Relaxed structures: amorphous SiO2/HfO2 with an oxide layer of 50% Gd and 50% Sr

Each slab has the added oxide between SiO2 below and HfO2 above. Learned potentials melted, quenched and relaxed it. DFT then relaxed only its middle, for up to 12 steps.

A slab (Gd4Hf24O106Si24Sr4), relaxed in r2SCAN:
162
Lattice="10.5 0 0 0 10.5 0 0 0 29" pbc="T T F"
O 4.816 9.271 5.12
O 5.303 1.534 5.246
O 2.946 6.941 5.343
O 7.318 10.379 5.331
O 1.127 8.597 5.434
O 5.71 4.229 5.547
Si 5.718 0.02 5.693
O 1.994 0.681 5.763
O 5.503 6.865 5.828
Si 4.252 7.87 5.836
O 0.053 6.23 5.91
O 7.854 5.862 6.046
Si 1.434 7.113 6.029
O 9.991 10.393 6.037
Si 5.011 2.874 6.128
O 3.381 3.003 6.094
O 0.699 2.908 6.203
Si 8.499 0.38 6.343
O 8.59 2.023 6.321
Si 6.28 5.552 6.334
Si 1.025 9.971 6.262
Si 2.096 2.129 6.519
Si 9.253 5.872 6.878
Si 9.8 2.844 7.05
O 5.594 0.103 7.317
O 3.852 8.416 7.302
O 9.397 4.352 7.417
O 1.685 7.072 7.648
O 5.571 2.79 7.673
O 1.512 9.627 7.792
O 8.112 10.235 7.786
O 6.005 5.307 7.935
O 2.183 1.842 8.124
O 9.069 6.907 8.141
Si 2.499 8.381 8.184
O 10.091 1.973 8.387
Si 6.66 10.375 8.498
Si 5.738 3.947 8.811
Si 0.977 1.904 9.282
O 7.359 8.221 9.264
O 7.338 1 9.59
O 7.072 3.628 9.629
Si 8.527 7.161 9.613
O 5.557 9.779 9.613
O 4.435 4.084 9.722
O 2.786 8.288 9.761
O 0.77 3.368 10.068
O 1.049 0.748 10.38
Si 6.22 8.517 10.425
Si 7.43 2.338 10.49
O 5.15 7.32 10.502
O 7.925 6.039 10.652
O 9.677 7.6 10.767
O 3.012 5.906 11.029
Si 3.572 7.445 10.978
O 8.943 2.543 11.085
Si 3.86 4.502 11.189
Si 10.294 3.452 11.359
Sr 9.281 10.275 11.374
Sr 3.439 0.207 11.542
O 2.95 3.186 11.629
O 6.348 2.138 11.668
O 7.079 8.939 11.68
O 9.988 4.985 11.802
Si 9.096 6.348 11.807
O 3.537 8.402 12.243
O 4.983 4.696 12.289
O 0.52 2.712 12.635
Si 2.126 2.782 12.996
Si 6.506 1.401 13.126
O 5.285 0.328 13.272
O 8.017 0.832 13.261
O 8.733 6.915 13.264
O 2.76 1.476 13.656
Sr 6.206 8.598 13.837
O 2.317 4.102 13.948
O 6.167 2.511 14.306
Gd 4.902 4.474 14.375
O 5.195 6.605 14.75
O 0.319 5.843 14.793
Si 1.501 4.847 15.181
Hf 9.045 6.656 15.312
Gd 4.536 0.977 15.388
Sr 8.466 1.948 15.414
O 7.809 5.069 15.468
O 2.846 5.604 15.747
O 6.658 0.22 15.83
O 7.543 8.005 15.911
O 4.017 9.165 15.986
O 4.147 3.171 16.203
O 0.792 3.74 16.168
Hf 4.018 7.161 16.163
O 10.199 8.18 16.253
Hf 7.164 9.416 17.186
O 9.002 0.203 17.31
Gd 7.154 4.774 17.495
O 4.969 5.854 17.576
O 9.196 5.885 17.628
O 2.57 7.667 17.607
O 4.756 0.568 17.676
O 8.691 3.208 17.73
Hf 10.426 9.281 17.776
O 1.767 10.391 17.848
Hf 3.763 4.104 17.883
Hf 0.02 4.255 17.962
O 1.922 5.035 18.147
O 5.544 8.409 18.11
Hf 3.602 9.416 18.14
O 5.684 3.34 18.574
O 8.498 8.58 18.589
O 0.4 2.645 19.031
O 3.243 2.596 19.064
Gd 8.852 1.488 19.167
O 0.352 7.901 19.228
Hf 5.152 1.571 19.322
Hf 1.978 6.695 19.319
Hf 1.745 1.255 19.394
Hf 5.177 6.873 19.425
Hf 9.051 6.883 19.395
O 7.103 5.992 19.61
O 6.88 0.528 19.665
O 0.054 0.146 19.846
O 0.027 5.428 19.843
O 3.733 5.459 19.845
O 3.565 8.05 19.777
O 3.554 0.188 19.877
O 1.819 1.439 21.476
O 5.315 1.435 21.477
O 8.819 1.434 21.482
O 1.821 6.689 21.483
O 5.317 6.685 21.486
O 8.816 6.684 21.486
O 1.814 4.162 21.678
O 5.315 4.161 21.677
O 8.82 4.158 21.677
O 1.815 9.413 21.681
O 5.318 9.408 21.676
O 8.816 9.409 21.673
Hf 0.065 0.025 21.962
Hf 3.568 0.023 21.964
Hf 7.066 0.024 21.963
Hf 0.067 5.273 21.97
Hf 3.565 5.275 21.971
Hf 7.069 5.274 21.968
Hf 1.816 2.686 23.063
Hf 5.315 2.687 23.061
Hf 8.817 2.688 23.064
Hf 1.816 7.939 23.067
Hf 5.317 7.936 23.068
Hf 8.817 7.941 23.065
O 0.074 1.392 23.436
O 3.568 1.392 23.435
O 7.059 1.396 23.433
O 0.073 6.645 23.439
O 3.567 6.642 23.445
O 7.068 6.644 23.441
O 0.065 3.833 23.496
O 3.562 3.833 23.491
O 7.068 3.835 23.488
O 0.062 9.086 23.49
O 3.568 9.082 23.489
O 7.067 9.086 23.489

A slab (Gd4Hf24O106Si24Sr4), relaxed in r2SCAN:
162
Lattice="10.5 0 0 0 10.5 0 0 0 29" pbc="T T F"
O 3.835 1.949 5.244
O 5.42 7.312 5.242
O 4.566 9.791 5.326
O 7.179 9.641 5.404
O 4.214 4.76 5.491
O 2.009 0.063 5.677
O 0.617 8.298 5.734
O 9.753 10.49 5.736
O 2.869 7.014 5.781
Si 5.799 8.831 5.809
Si 3.579 0.453 5.887
O 0.619 5.64 5.87
Si 4.319 6.324 5.986
O 7.817 1.751 6.093
Si 3.627 3.347 6.09
Si 8.202 0.136 6.216
Si 0.658 9.84 6.232
O 2.006 3.444 6.267
Si 1.352 7.005 6.33
O 9.778 3.491 6.378
Si 0.667 4.243 6.7
Si 8.435 2.931 7.078
O 5.976 8.555 7.402
O 3.978 0.544 7.465
O 4.425 3.103 7.485
O 7.401 4.099 7.601
O 4.625 6.351 7.589
O 0.725 9.852 7.841
O 8.092 10.269 7.81
O 1.272 7.04 7.963
Si 4.677 1.736 8.324
O 0.771 4.534 8.298
O 8.822 2.155 8.445
Si 5.634 7.336 8.415
O 6.238 1.427 8.648
Si 7.788 0.97 8.859
O 6.863 6.361 8.864
Si 6.778 4.75 8.989
Si 1.259 5.878 9.093
O 1.126 1.483 9.397
Si 1.021 10.326 9.351
O 5.216 4.622 9.477
O 3.992 1.627 9.742
O 2.737 5.618 9.667
O 4.778 7.356 9.808
Si 4.259 5.806 10.146
O 2.297 9.655 10.132
O 7.632 4.127 10.204
O 0.262 6.213 10.336
O 10.258 9.973 10.321
O 7.765 0.599 10.434
Si 0.985 2.393 10.736
O 0.112 3.721 10.772
Si 3.763 1.895 11.28
O 2.439 2.862 11.306
Si 0.034 5.154 11.576
O 4.35 5.494 11.716
Si 7.843 4.03 11.803
Si 2.641 9.584 11.764
O 0.42 1.455 11.93
O 4.91 2.791 11.933
Si 10.389 10.413 11.898
O 3.381 0.536 12.074
Si 7.704 0.863 12.054
O 8.115 2.481 12.216
O 9.007 5.113 12.173
O 3.311 8.35 12.464
O 1.117 9.549 12.52
Si 4.958 4.285 12.621
O 8.962 10.413 12.622
O 6.58 4.542 12.698
O 1.057 5.372 12.779
O 6.505 0.627 13.055
Sr 1.933 3.262 13.841
Gd 1.712 7.36 13.877
O 4.139 4.257 13.966
O 10.249 7.733 14.601
O 9.32 3.228 14.69
Gd 7.362 2.255 14.821
Sr 8.698 5.773 15.047
O 0.422 0.734 15.231
Sr 5.768 9.343 15.238
O 6.798 4.107 15.644
O 2.741 7.334 15.723
O 7.633 0.251 15.807
Sr 4.955 5.726 15.758
O 6.965 7.413 15.819
Gd 9.709 9.448 15.781
O 1.427 3.651 16.023
Hf 10.393 2.357 16.108
O 8.775 2.144 17.36
O 8.674 5.843 17.513
O 0.762 9.215 17.543
O 6.092 1.979 17.647
O 3.377 5.528 17.614
O 3.286 2.079 17.686
O 8.621 9.119 17.669
O 3.338 9.28 17.659
O 6.07 9.254 17.684
O 0.899 5.73 17.761
O 6.006 5.814 17.85
Hf 2.223 7.379 17.765
O 0.81 2.04 17.917
Gd 7.312 3.977 17.87
Hf 7.345 7.42 17.938
Hf 7.38 0.399 17.959
Hf 2.122 3.92 18.009
Hf 2.212 0.388 18.19
Hf 4.756 2.146 19.215
Hf 9.988 5.737 19.193
Hf 10.02 9.109 19.249
Hf 4.747 9.157 19.242
Hf 9.905 2.216 19.343
Hf 4.67 5.613 19.3
O 3.6 7.393 19.285
O 8.861 0.465 19.367
O 8.929 3.951 19.396
O 3.584 3.86 19.456
O 8.836 7.418 19.466
O 3.619 0.408 19.593
O 0.897 7.509 19.611
O 0.9 0.294 19.729
O 6.144 0.395 19.682
O 0.907 3.916 19.672
O 6.041 3.868 19.704
O 6.124 7.523 19.687
O 4.975 2.173 21.349
O 10.229 2.157 21.35
O 4.978 5.663 21.349
O 4.976 9.161 21.341
O 10.226 9.166 21.344
O 10.233 5.66 21.351
O 2.253 2.167 21.548
O 7.503 2.167 21.543
O 2.256 5.664 21.544
O 7.508 5.661 21.538
O 2.253 9.166 21.537
O 7.5 9.162 21.548
Hf 1.138 0.415 21.83
Hf 6.391 0.415 21.83
Hf 1.14 3.915 21.836
Hf 6.387 3.915 21.833
Hf 1.14 7.415 21.828
Hf 6.389 7.41 21.83
Hf 3.724 2.166 22.934
Hf 8.974 2.162 22.932
Hf 3.725 5.665 22.934
Hf 8.973 5.661 22.931
Hf 3.724 9.164 22.925
Hf 8.976 9.162 22.929
O 5.016 0.416 23.297
O 10.267 0.41 23.304
O 5.018 3.918 23.308
O 10.267 3.91 23.306
O 5.018 7.415 23.301
O 10.268 7.417 23.298
O 2.577 0.413 23.356
O 7.827 0.415 23.357
O 2.576 3.918 23.365
O 7.826 3.915 23.36
O 2.577 7.419 23.355
O 7.827 7.408 23.357

A slab (Gd4Hf24O106Si24Sr4), relaxed in r2SCAN:
162
Lattice="10.5 0 0 0 10.5 0 0 0 29" pbc="T T F"
O 3.696 0.195 5.134
O 1.957 2.213 5.172
O 0.95 10.071 5.221
O 6.264 9.827 5.334
O 7.103 7.134 5.508
O 8.821 9.131 5.517
Si 2.177 0.62 5.594
O 6.562 4.452 5.602
O 9.173 5.46 5.598
O 1.336 4.87 5.688
O 0.394 7.495 5.849
O 3.919 3.954 5.947
Si 5.102 0.3 5.99
Si 2.313 3.588 6.038
Si 7.601 5.665 6.045
Si 7.304 8.705 5.962
Si 10.387 9.056 6.005
O 5.554 1.892 6.11
Si 0.138 5.901 6.199
Si 5.445 3.518 6.404
O 2.238 0.575 7.203
O 10.259 9.547 7.548
O 4.855 10.169 7.475
O 2.057 3.175 7.586
O 6.982 8.707 7.576
O 7.612 5.646 7.667
O 0.058 5.784 7.813
O 5.776 3.847 7.994
Si 1.889 1.726 8.27
Si 5.565 8.991 8.34
O 4.657 7.613 8.38
O 0.335 1.472 8.666
O 2.215 6.828 8.71
Si 6.919 4.729 8.798
Si 10.296 10.442 8.876
Si 0.926 5.947 9.129
Si 3.387 7.698 9.401
O 3.236 9.305 9.491
O 8.768 10.45 9.519
O 2.782 1.417 9.598
O 8.087 3.834 9.568
O 6.205 9.45 9.786
O 1.309 4.55 9.902
O 5.948 5.266 9.923
O 0.866 9.949 10.003
O 10.481 6.784 10.164
Si 2.405 10.414 10.34
Gd 5.09 3.178 10.439
Si 7.358 10.476 10.374
O 6.589 1.392 10.519
O 3.432 7.213 10.942
Si 8.28 3.731 11.205
Si 1.969 4.287 11.398
O 3.541 4.48 11.359
Si 10.243 6.197 11.638
O 9.348 4.89 11.701
O 2.8 0.066 11.844
O 8.812 2.414 11.94
O 6.809 3.919 11.91
O 7.703 10.066 11.983
O 1.378 5.779 12.101
O 1.447 3.094 12.3
Si 2.654 7.024 12.333
O 4.725 2.422 12.512
O 9.744 7.244 12.7
O 1.67 8.239 12.694
Gd 6.808 1.808 12.909
Gd 2.874 1.591 13.328
O 10.083 9.672 13.348
Gd 5.212 4.945 13.373
Si 8.476 9.883 13.442
O 3.574 6.532 13.493
Si 0.278 8.221 13.558
Sr 10.043 2.874 14.082
O 8.224 0.711 14.324
O 7.904 8.629 14.315
O 6.386 6.475 14.407
O 6.472 3.201 14.674
O 1.246 1.497 14.839
O 5.36 9.025 14.915
O 3.92 4.219 14.999
O 0.458 7.587 14.986
Si 6.557 7.93 15.038
O 4.097 1.208 15.374
Sr 2.787 7.121 15.79
Hf 4.981 2.913 15.864
O 0.05 4.327 16.026
O 2.592 9.628 16.026
Sr 9.174 6.392 16.216
Hf 4.566 9.955 16.513
Hf 1.8 0.842 16.553
O 7.032 7.878 16.604
Sr 8.437 9.945 16.765
O 2.455 2.705 17.32
O 4.406 8.179 17.45
O 6.129 0.317 17.535
O 0.045 0.694 17.547
O 9.876 8.199 17.64
Hf 1.065 4.213 17.676
O 2.468 5.685 17.711
O 5.41 3.14 17.798
O 3.323 0.504 18.134
O 6.154 5.74 18.052
O 10.244 5.641 18.515
Hf 5.932 7.697 18.608
Si 6.027 4.324 18.796
O 10.268 3.071 19.035
Hf 3.486 2.574 19.145
O 7.432 9 19.102
O 7.508 3.965 19.349
Hf 10.321 7.699 19.38
Hf 10.377 1.044 19.464
Hf 6.504 0.168 19.572
O 2.162 3.984 19.613
Hf 3.16 5.729 19.62
O 1.027 9.472 19.607
O 4.913 9.364 19.744
O 4.691 4.216 19.761
Hf 2.993 10.015 19.837
Hf 9.256 4.662 19.902
O 8.433 1.101 19.987
O 1.832 1.404 20.099
O 4.798 6.825 20.094
O 4.847 1.431 20.156
O 8.693 6.671 20.162
O 1.557 6.867 20.153
O 3.201 0.18 21.765
O 6.706 0.181 21.765
O 10.204 0.18 21.767
O 3.209 5.431 21.765
O 6.71 5.431 21.762
O 10.206 5.43 21.764
O 3.209 2.708 21.965
O 6.711 2.709 21.962
O 10.209 2.708 21.964
O 3.208 7.96 21.96
O 6.707 7.958 21.957
O 10.209 7.958 21.96
Hf 4.961 1.598 22.25
Hf 1.459 6.847 22.247
Hf 4.958 6.847 22.245
Hf 8.458 6.846 22.245
Hf 1.458 1.596 22.251
Hf 8.459 1.596 22.252
Hf 6.711 4.186 23.35
Hf 6.707 9.431 23.349
Hf 3.21 4.182 23.352
Hf 10.209 4.182 23.352
Hf 3.207 9.434 23.35
Hf 10.207 9.433 23.35
O 1.456 0.228 23.724
O 4.955 0.229 23.722
O 8.456 0.229 23.726
O 1.459 5.478 23.72
O 4.961 5.479 23.719
O 8.458 5.482 23.723
O 1.458 3.036 23.779
O 4.962 3.038 23.776
O 8.459 3.039 23.776
O 1.457 8.287 23.772
O 4.958 8.287 23.773
O 8.456 8.288 23.769

A slab (Gd4Hf24O106Si24Sr4), relaxed in r2SCAN:
162
Lattice="10.5 0 0 0 10.5 0 0 0 29" pbc="T T F"
O 6.327 1.685 5.233
O 8.274 3.358 5.152
O 5.627 4.313 5.467
O 10.084 5.055 5.561
O 4.597 10.316 5.593
O 1.891 0.118 5.692
Si 6.782 3.162 5.724
O 0.167 2.249 5.867
Si 9.652 3.538 6.008
O 1.067 7.062 6.014
O 9.02 7.674 6.033
O 9.786 10.264 5.993
O 7.184 9.766 6.096
Si 5.993 0.391 6.161
O 3.271 8.268 6.233
O 3.303 5.57 6.309
Si 3.222 9.884 6.314
Si 0.534 0.724 6.396
Si 10.114 6.482 6.372
Si 8.67 9.215 6.524
Si 4.653 4.762 6.733
Si 2.508 6.942 6.726
O 6.888 3.154 7.352
O 4.352 3.371 7.57
O 9.363 3.619 7.591
O 5.704 0.952 7.685
O 5.41 5.811 7.699
O 3.261 10.345 7.866
O 0.81 0.624 8.025
O 9.987 6.098 7.964
O 8.748 9.251 8.146
Si 5.638 2.513 8.158
O 2.224 7.022 8.318
Si 9.175 4.836 8.63
O 6.569 7.898 8.643
Si 2.168 0.381 8.915
O 7.698 5.417 8.894
Si 6.348 6.304 8.899
Si 7.636 8.897 9.319
O 2.505 1.965 9.367
O 2.71 4.678 9.496
Sr 8.982 1.569 9.624
O 6.131 2.687 9.659
Si 2.185 6.25 9.791
O 9.506 3.955 9.935
O 6.8 10.216 9.876
Si 2.725 3.284 10.316
O 2.111 10.106 10.324
O 5.896 6.08 10.449
O 0.724 6.117 10.548
O 8.461 8.307 10.535
O 3.024 7.135 10.79
Si 5.682 2.799 11.227
O 4.103 3.009 11.15
O 9.227 0.218 11.423
O 4.53 10.333 11.397
Si 6.15 10.404 11.413
O 1.626 3.467 11.512
O 6.397 1.476 11.845
Si 2.918 10.351 11.802
Gd 10.072 4.71 11.899
Si 6.585 5.623 11.869
Si 8.745 9.271 11.891
O 6.382 3.996 11.998
O 8.147 5.822 12.134
Gd 1.43 7.582 12.304
O 2.334 1.242 12.433
O 7.069 9.451 12.355
O 9.747 8.353 12.729
Si 1.48 2.533 12.926
O 2.589 9.262 12.869
O 10.377 2.677 13.1
O 5.77 6.32 13.082
O 3.072 6.509 13.482
O 0.518 5.809 13.649
Si 4.578 6.565 14.14
O 2.283 3.267 14.157
Sr 8.75 6.897 14.376
Gd 8.082 1.916 14.452
O 8.559 10.113 14.647
Hf 2.095 5.234 14.692
O 6.026 1.562 14.884
O 4.852 7.868 15.029
O 8.045 4.164 15.185
O 4.287 5.287 15.188
Sr 6.328 9.844 15.695
Sr 4.461 2.914 15.98
O 10.235 7.977 15.976
Hf 9.732 10.01 16.23
O 0.55 1.041 16.286
O 1.956 6.143 16.38
O 6.816 6.255 16.432
O 8.349 1.307 16.532
Si 7.591 4.782 16.585
Gd 4.326 6.941 17.077
O 6.676 3.728 17.515
O 2.336 3.243 17.641
O 8.785 5.417 17.551
Hf 0.811 7.359 17.582
O 8.365 9.264 17.579
O 2.686 8.123 17.942
O 5.884 8.435 17.854
O 0.514 9.429 17.935
Hf 0.864 1.883 18.007
O 9.738 3.213 18.014
Hf 7.713 7.267 18.076
Hf 8.06 1.964 18.331
O 4.27 5.31 18.564
O 6.382 0.895 18.73
O 9.589 7.279 18.827
O 2.285 0.821 18.917
O 1.061 5.638 18.906
O 9.573 0.856 19.052
Hf 2.628 4.286 19.303
Hf 9.819 4.703 19.337
O 6.866 6.122 19.408
Hf 9.586 9.367 19.42
Hf 2.413 9.49 19.412
Hf 5.952 4.422 19.49
Hf 6.019 9.642 19.469
O 7.787 3.409 19.907
O 0.818 3.319 19.959
O 4.299 3.285 20.021
O 7.696 8.662 19.973
O 4.26 8.897 19.994
O 0.827 8.534 20.111
O 2.527 4.539 21.615
O 6.028 4.543 21.616
O 9.519 4.543 21.617
O 2.527 9.787 21.61
O 6.028 9.791 21.612
O 9.518 9.792 21.611
O 2.53 2.012 21.806
O 6.032 2.014 21.811
O 9.53 2.016 21.809
O 2.529 7.261 21.808
O 6.029 7.264 21.812
O 9.528 7.264 21.809
Hf 0.78 3.127 22.098
Hf 4.28 3.128 22.097
Hf 7.779 3.132 22.1
Hf 0.78 8.376 22.093
Hf 4.281 8.377 22.095
Hf 7.779 8.381 22.097
Hf 2.53 0.54 23.193
Hf 6.03 0.541 23.197
Hf 9.528 0.542 23.196
Hf 2.53 5.791 23.198
Hf 6.03 5.792 23.201
Hf 9.528 5.793 23.201
O 0.781 1.688 23.622
O 4.279 1.687 23.623
O 7.781 1.689 23.624
O 0.778 4.497 23.569
O 4.279 4.497 23.571
O 7.777 4.499 23.579
O 0.78 6.939 23.623
O 4.279 6.939 23.625
O 7.781 6.94 23.626
O 0.777 9.746 23.563
O 4.279 9.746 23.566
O 7.778 9.748 23.573

A slab (Gd4Hf24O106Si24Sr4), relaxed in r2SCAN:
162
Lattice="10.5 0 0 0 10.5 0 0 0 30" pbc="T T F"
O 10.432 10.447 5.436
O 2.629 0.649 5.537
O 0.204 5.222 5.534
O 7.85 9.579 5.559
O 0.784 2.546 5.715
O 2.8 4.302 5.654
O 8.093 5.905 5.725
O 5.471 4.987 5.766
O 6.049 7.687 5.919
O 9.876 7.841 5.888
O 5.212 10.276 5.933
Si 1.084 0.961 6.018
Si 1.238 4.073 6.115
Si 9.383 9.387 6.129
O 4.524 2.376 6.249
Si 6.55 6.152 6.232
Si 9.622 6.257 6.235
Si 4.257 4.004 6.349
Si 6.425 9.243 6.317
Si 4.026 0.804 6.406
O 1.032 0.646 7.605
O 1.184 4.244 7.727
O 9.28 9.691 7.734
O 6.723 6.075 7.827
O 3.598 0.367 7.939
O 4.113 4.438 7.906
O 9.85 6.064 7.853
O 6.734 9.429 7.919
Si 2.177 0.593 8.728
Si 0.467 5.274 8.747
Si 8.024 10.09 8.683
O 7.815 1.216 8.773
O 5.628 2.714 9.053
Si 4.878 4.119 9.285
O 2.329 2.045 9.416
O 1.511 6.366 9.37
Si 6.669 6.464 9.409
Si 6.669 1.745 9.83
O 8.141 6.866 9.871
O 1.826 10.092 9.924
O 5.959 5.092 9.976
O 10.439 4.413 10.052
O 5.673 7.575 10.147
O 8.259 9.425 10.133
O 5.731 0.519 10.35
O 3.655 4.072 10.392
Si 2.893 2.672 10.761
Si 1.207 6.964 10.855
O 10.239 7.567 10.866
Si 8.667 8.062 11.006
O 7.37 2.478 11.095
O 2.3 8.045 11.343
Si 2.121 9.658 11.45
O 3.999 1.914 11.627
Si 0.514 4.286 11.574
O 1.612 3.045 11.71
Si 4.973 0.432 11.81
Si 5.877 7.773 11.766
O 1.32 5.687 11.878
O 7.466 7.511 12.113
O 3.522 10.134 12.062
O 5.736 9.358 12.23
O 9.16 9.074 12.404
O 0.988 10.181 12.516
Si 7.171 2.431 12.739
O 5.074 6.802 12.761
O 5.98 1.223 12.9
O 10.105 4.066 12.858
Sr 4.424 4.336 12.866
O 6.736 3.83 13.338
Si 10.475 9.131 13.383
O 8.398 1.636 13.463
O 0.882 7.858 13.684
Gd 7.426 10.009 13.701
Gd 0.07 2.092 13.986
Sr 3.553 8.212 14.15
O 2.719 4.944 14.296
Gd 0.637 5.691 14.498
Sr 7.097 6.062 14.499
O 9.773 9.819 14.69
O 4.95 10.231 15.124
O 9.303 6.724 15.187
O 7.22 8.583 15.266
O 1.665 1.451 15.376
O 4.02 2.963 15.43
O 0.075 3.522 15.595
Hf 3.687 1.065 15.944
O 2.231 6.71 15.963
Hf 3.51 4.772 16.132
O 2.7 9.347 16.124
O 5.185 5.921 16.162
Hf 9.026 8.35 16.228
Si 2.001 8.089 16.804
Hf 1.049 2.487 17.075
Gd 6.024 9.628 17.1
O 5.399 1.313 17.222
O 0.401 8.212 17.215
O 8.221 10.158 17.276
O 2.057 4.19 17.581
O 7.871 7.37 17.558
O 2.635 1.294 17.718
O 4.537 4.188 17.961
O 10.097 1.8 18.207
O 7.069 4.247 18.161
Hf 5.835 5.83 18.187
O 2.559 7.79 18.301
O 5.537 7.867 18.359
Hf 5.916 2.624 18.588
Hf 8.815 0.424 18.974
O 4.448 10.029 19.089
O 9.686 6.553 19.411
Hf 0.723 7.772 19.377
O 7.543 1.873 19.463
Hf 3.063 4.355 19.467
O 4.292 6.045 19.521
Hf 8.096 7.781 19.462
O 9.739 9.167 19.454
Hf 3.095 0.857 19.613
Sr 9.077 4.13 19.633
Hf 4.059 8.121 19.672
O 4.324 2.514 19.799
O 1.836 2.648 19.932
O 1.717 5.962 19.938
O 1.949 9.571 20.026
O 7.309 9.619 19.975
O 7.07 6.215 20.108
O 5.247 8.096 21.348
O 0.203 4.346 21.611
O 5.388 4.628 21.619
O 0.268 7.804 21.617
O 0.238 0.76 21.665
O 5.504 0.893 21.736
O 2.77 4.396 21.738
O 2.692 7.858 21.679
O 2.709 0.74 21.824
Hf 1.869 2.604 21.966
O 7.964 4.097 22.028
Hf 1.663 6.059 21.985
Hf 1.581 9.555 22.049
Hf 6.696 9.553 21.972
Hf 6.905 5.923 22.155
O 7.94 7.949 22.199
O 8.015 0.465 22.624
Hf 6.817 2.402 23.114
Hf 4.179 7.831 23.093
Hf 9.543 4.282 23.212
Hf 4.299 4.532 23.247
Hf 9.601 7.624 23.25
Hf 4.231 0.645 23.346
Hf 9.776 0.945 23.345
O 3.456 2.609 23.416
O 0.54 2.608 23.491
O 5.528 6.361 23.529
O 5.475 9.368 23.542
O 0.349 6.035 23.554
O 3.036 6.149 23.583
O 8.409 5.975 23.673
O 2.925 9.492 23.655
O 10.448 9.519 23.698
O 5.988 3.888 24.034
O 8.627 2.554 24.054
O 5.757 1.335 24.354

A slab (Gd4Hf24O106Si24Sr4), relaxed in r2SCAN:
162
Lattice="10.5 0 0 0 10.5 0 0 0 29" pbc="T T F"
O 8.019 7.15 5.186
O 6.321 9.27 5.291
O 5.318 6.712 5.437
O 8.17 0.663 5.641
O 4.869 4.063 5.578
O 5.598 1.404 5.813
O 0.346 6.641 5.833
Si 6.573 7.713 5.764
O 3.066 2.214 5.991
Si 6.651 0.181 6.078
O 2.818 5.676 6.084
O 0.367 1.914 6.229
Si 4.449 5.534 6.178
Si 9.285 6.987 6.224
Si 4.62 2.615 6.311
O 8.524 3.012 6.41
Si 9.27 1.555 6.506
O 1.88 10.378 6.556
Si 1.857 1.486 6.788
Si 1.638 6.504 6.835
O 9.398 8.479 6.877
O 8.886 5.684 7.107
O 2.342 7.92 7.155
O 6.735 7.722 7.383
Si 8.494 4.187 7.523
O 6.513 10.289 7.676
O 9.37 0.597 7.829
O 4.791 5.529 7.774
Si 1.972 9.331 7.79
O 4.869 2.918 7.912
Si 9.541 9.507 8.133
O 7.057 4.287 8.223
O 1.124 5.967 8.301
O 2.27 1.735 8.376
Si 6.81 8.898 8.493
O 9.59 3.572 8.551
Si 5.484 4.293 8.568
O 0.569 9.319 8.626
O 3.149 9.835 8.781
O 8.353 8.993 9.089
Si 2.866 0.782 9.543
O 3.085 4.809 9.694
Si 1.621 5.36 9.755
O 5.921 8.739 9.86
Si 9.758 3.439 10.137
O 4.173 1.459 10.17
O 5.677 4.515 10.188
O 0.458 4.453 10.458
Sr 4.342 6.779 10.581
O 1.799 0.513 10.727
O 10.104 1.956 10.671
O 8.329 3.866 10.733
O 1.636 6.618 10.877
Si 6.806 3.854 11.22
O 6.32 2.327 11.458
Si 4.936 1.491 11.598
Si 6.231 9.166 11.578
Si 0.708 1.288 11.659
O 7.715 9.635 11.757
O 5.217 10.45 11.979
O 5.708 7.837 12.312
O 1.455 2.5 12.425
Sr 9.693 8.645 12.387
O 6.841 4.801 12.498
Si 1.914 6.314 12.49
O 4.025 2.306 12.707
O 2.607 4.8 12.673
O 0.149 0.32 12.795
O 3.121 7.3 12.859
Si 2.72 3.241 13.106
O 0.631 6.422 13.435
Si 6.638 4.574 14.113
O 5.024 4.683 14.299
Gd 4.721 6.928 14.355
O 8.81 9.28 14.543
O 7.189 3.14 14.616
O 2.462 3.131 14.707
O 7.091 5.997 14.798
Sr 1.551 0.716 14.927
Gd 8.283 0.86 14.856
Gd 1.358 5.197 15.363
O 5.45 8.731 15.361
Gd 8.4 7.509 15.636
Sr 4.823 2.839 15.781
O 3.707 0.358 16.032
O 10.045 1.024 16.02
O 3.145 6.185 15.969
O 6.376 0.608 16.097
O 10.069 6.184 16.132
Si 5.116 10.03 16.191
O 1.555 1.943 17.741
O 1.377 4.666 17.686
O 5.052 4.545 17.816
O 8.232 7.251 17.817
O 5.068 9.778 17.835
O 8.357 1.965 17.858
O 5.009 7.088 17.903
O 1.423 9.954 17.868
O 8.421 9.956 17.857
Hf 10.181 0.79 18.034
O 4.917 1.816 18.012
O 8.365 4.76 18.009
O 1.425 7.144 17.957
Hf 3.195 6.081 18.058
Hf 3.108 0.747 18.244
Hf 10.151 6.013 18.159
Hf 6.77 0.802 18.292
Hf 6.649 5.934 18.364
Hf 1.447 3.379 19.313
Hf 4.903 3.314 19.437
Hf 8.466 3.333 19.401
Hf 4.954 8.491 19.446
Hf 1.392 8.591 19.373
Hf 8.42 8.643 19.404
O 10.229 2.241 19.485
O 3.201 7.498 19.589
O 10.095 7.494 19.565
O 3.129 2.218 19.676
O 6.7 2.249 19.708
O 3.173 4.754 19.732
O 10.248 4.731 19.822
O 6.692 7.429 19.763
O 3.23 9.987 19.817
O 10.159 10.003 19.81
O 6.613 4.721 19.921
O 6.681 9.988 19.852
O 1.433 3.59 21.509
O 4.928 3.592 21.512
O 8.437 3.594 21.512
O 1.428 8.841 21.504
O 4.938 8.842 21.505
O 8.432 8.844 21.505
O 1.437 0.87 21.692
O 4.931 0.87 21.698
O 8.434 0.869 21.698
O 1.434 6.116 21.702
O 4.933 6.118 21.7
O 8.431 6.119 21.7
Hf 3.183 4.999 21.995
Hf 6.681 5.002 21.992
Hf 10.182 5 21.994
Hf 3.183 10.252 21.983
Hf 6.682 10.253 21.986
Hf 10.184 10.251 21.985
Hf 1.435 2.334 23.09
Hf 4.932 2.335 23.093
Hf 8.436 2.335 23.091
Hf 1.433 7.585 23.089
Hf 4.934 7.587 23.089
Hf 8.432 7.59 23.089
O 3.182 1.182 23.518
O 6.682 1.188 23.514
O 10.186 1.185 23.511
O 3.178 3.626 23.468
O 6.683 3.628 23.463
O 10.187 3.628 23.469
O 3.185 6.436 23.52
O 6.681 6.439 23.518
O 10.181 6.438 23.517
O 3.18 8.876 23.451
O 6.685 8.882 23.461
O 10.182 8.88 23.46
